Relaxed surfaces of MoFeTa4 (Cmmm)

Miller indices refer to the conventional cell with roughly a = 4.5 Å, b = 9.7 Å, c = 4.5 Å. A slab's termination, or an adsorbate's site, needn't be the most stable one. Unless it was free, the lattice is the bulk crystal's, which may come from another functional.

A (001) slab (6 Fe, 6 Mo and 24 Ta atoms), relaxed in r2SCAN with the first 12 atoms held:
36
Lattice="5.4141 0 0 1.715 8.1376 0 0 0 26.0649" pbc="T T F"
Ta 1.412 0.638 11.916
Fe 4.489 2.034 11.916
Ta 2.152 3.431 11.916
Ta 4.977 4.706 11.916
Fe 2.64 6.103 11.916
Ta 5.717 7.5 11.916
Mo 0 0 14.149
Ta 3.073 1.394 14.149
Ta 5.906 2.675 14.149
Mo 3.565 4.069 14.149
Ta 1.223 5.463 14.149
Ta 4.056 6.744 14.149
Ta 1.387 0.624 7.504
Ta 2.178 3.445 7.504
Ta 4.951 4.693 7.504
Ta 5.742 7.514 7.504
Fe 4.489 2.034 7.57
Fe 2.64 6.103 7.57
Mo 0 0 9.664
Ta 3.051 1.382 9.662
Ta 5.928 2.687 9.662
Mo 3.565 4.069 9.664
Ta 1.201 5.451 9.662
Ta 4.078 6.756 9.662
Ta 1.412 0.638 16.399
Fe 4.489 2.034 16.412
Ta 2.153 3.431 16.399
Ta 4.976 4.707 16.399
Fe 2.64 6.103 16.412
Ta 5.717 7.5 16.399
Ta 3.09 1.401 18.534
Ta 5.889 2.668 18.534
Ta 1.241 5.47 18.534
Ta 4.039 6.737 18.534
Mo 0 0 18.593
Mo 3.565 4.069 18.593

A (131) slab (6 Fe, 6 Mo and 24 Ta atoms), relaxed in r2SCAN:
36
Lattice="6.3183 0 0 1.5799 6.8345 0 0 0 26.4187" pbc="T T F"
Ta 1.604 6.608 7.503
Ta 4.722 6.618 7.507
Ta 1.576 2.205 7.612
Ta 4.744 2.194 7.624
Mo 6.318 4.45 7.57
Fe 3.158 4.477 7.728
Ta 1.563 4.413 9.742
Ta 4.759 4.414 9.738
Mo 3.162 2.195 9.784
Fe 6.318 2.18 9.756
Ta 3.155 6.824 9.845
Ta 6.322 6.811 9.833
Ta 1.585 2.206 12.012
Ta 4.739 2.207 12.013
Mo 0.002 0 12.071
Fe 3.161 0.002 12.062
Ta 3.162 4.621 12.127
Ta 6.319 4.625 12.146
Ta 1.58 0.025 14.292
Ta 4.741 0.021 14.273
Mo 4.74 4.646 14.348
Ta 3.157 2.44 14.406
Ta 6.32 2.439 14.405
Fe 1.58 4.644 14.358
Mo 1.58 2.451 16.634
Ta 3.166 4.655 16.575
Ta 6.318 4.669 16.586
Ta 3.179 0.232 16.677
Ta 6.301 0.232 16.681
Fe 4.742 2.466 16.662
Fe 1.583 0.168 18.692
Mo 4.742 0.195 18.849
Ta 3.165 2.44 18.807
Ta 6.316 2.451 18.794
Ta 1.599 4.862 18.912
Ta 4.718 4.872 18.917

A (010) slab (6 Fe, 6 Mo and 24 Ta atoms), relaxed in r2SCAN:
36
Lattice="6.3183 0 0 0.005 6.3183 0 0 0 29.6863" pbc="T T F"
Mo 3.163 3.158 7.67
Fe 3.161 0.002 7.757
Ta 1.613 1.596 9.014
Ta 4.711 1.589 9.001
Ta 1.626 4.733 9.002
Ta 4.72 4.724 9.005
Ta 0.003 0.003 10.824
Ta 3.163 0.001 10.818
Ta 0.008 3.165 10.83
Ta 3.168 3.163 10.804
Mo 1.587 1.583 12.379
Fe 4.746 1.586 12.385
Fe 1.586 4.745 12.384
Mo 4.747 4.746 12.377
Ta 0.006 0.005 13.938
Ta 3.166 0.005 13.932
Ta 0.01 3.167 13.926
Ta 3.167 3.166 13.934
Ta 1.587 1.587 15.749
Ta 4.746 1.586 15.755
Ta 1.588 4.743 15.761
Ta 4.75 4.744 15.753
Mo 0.007 0.009 17.309
Fe 3.165 0.006 17.301
Fe 0.012 3.165 17.303
Mo 3.169 3.164 17.31
Ta 1.59 1.589 18.863
Ta 4.749 1.59 18.869
Ta 1.591 4.745 18.857
Ta 4.748 4.747 18.883
Ta 3.201 0.003 20.686
Ta 3.197 3.185 20.682
Ta 6.29 3.177 20.685
Ta 6.303 6.313 20.673
Fe 4.751 1.59 21.93
Mo 4.754 4.752 22.017

A (110) slab (6 Fe, 6 Mo and 24 Ta atoms), relaxed in r2SCAN with the first 12 atoms held:
36
Lattice="7.0147 0 0 1.3282 6.8878 0 0 0 26.3663" pbc="T T F"
Ta 3.929 0.348 11.522
Ta 1.086 3.792 11.522
Mo 1.42 1.173 12.164
Mo 5.592 4.616 12.164
Ta 5.926 1.997 12.806
Ta 3.083 5.441 12.806
Ta 3.222 2.66 13.557
Ta 7.393 6.104 13.557
Fe 3.552 0.037 14.201
Fe 0.709 3.481 14.201
Ta 1.039 0.858 14.844
Ta 5.21 4.302 14.844
Ta 6.676 2.616 7.701
Ta 3.833 6.06 7.701
Mo 4.142 3.42 8.145
Mo 8.313 6.864 8.145
Ta 4.527 0.842 8.794
Ta 1.683 4.285 8.794
Ta 1.788 1.476 9.406
Ta 5.959 4.92 9.406
Fe 6.309 2.313 10.125
Fe 3.465 5.757 10.125
Ta 3.792 3.13 10.752
Ta 7.963 6.574 10.752
Ta 5.377 1.543 15.587
Ta 2.533 4.987 15.587
Mo 2.848 2.351 16.222
Mo 7.019 5.795 16.222
Ta 7.347 3.17 17.013
Ta 4.504 6.614 17.013
Ta 0.479 0.395 17.63
Ta 4.65 3.839 17.63
Fe 5.005 1.237 18.061
Fe 2.162 4.681 18.061
Ta 2.543 2.1 18.687
Ta 6.714 5.543 18.687

A (130) slab (8 Fe, 8 Mo and 32 Ta atoms, net moment 1 μB), relaxed in r2SCAN with the first 24 atoms held:
48
Lattice="8.3164 0 0 0 8.9319 0 0 0 24.3154" pbc="T T F"
Ta 8.115 2.233 10.099
Ta 8.115 6.699 10.099
Ta 2.685 2.233 10.247
Fe 5.4 2.233 10.173
Ta 2.685 6.699 10.247
Fe 5.4 6.699 10.173
Ta 6.319 0 11.427
Ta 6.319 4.466 11.427
Mo 3.6 0 11.497
Mo 3.6 4.466 11.497
Ta 0.881 0 11.568
Ta 0.881 4.466 11.568
Ta 4.515 2.233 12.748
Ta 4.515 6.699 12.748
Fe 1.8 2.233 12.822
Fe 1.8 6.699 12.822
Ta 7.401 2.233 12.896
Ta 7.401 6.699 12.896
Mo 0 0 14.146
Ta 2.719 0 14.076
Mo 0 4.466 14.146
Ta 2.719 4.466 14.076
Ta 5.597 0 14.217
Ta 5.597 4.466 14.217
Ta 3.258 2.233 7.555
Ta 3.259 6.699 7.554
Fe 0.719 2.233 7.785
Ta 6.128 2.233 7.794
Fe 0.722 6.699 7.787
Ta 6.128 6.699 7.794
Ta 1.63 0 8.758
Ta 1.63 4.466 8.758
Ta 4.489 0 8.872
Mo 7.196 0 8.856
Ta 4.489 4.466 8.872
Mo 7.196 4.466 8.856
Fe 6.527 2.233 15.411
Fe 6.516 6.699 15.39
Ta 0.888 2.233 15.468
Ta 3.79 2.233 15.517
Ta 0.883 6.699 15.477
Ta 3.791 6.699 15.522
Ta 7.514 4.469 16.548
Ta 7.514 8.928 16.548
Mo 4.707 0.006 16.66
Mo 4.707 4.46 16.66
Ta 2.084 0.005 16.769
Ta 2.084 4.461 16.769
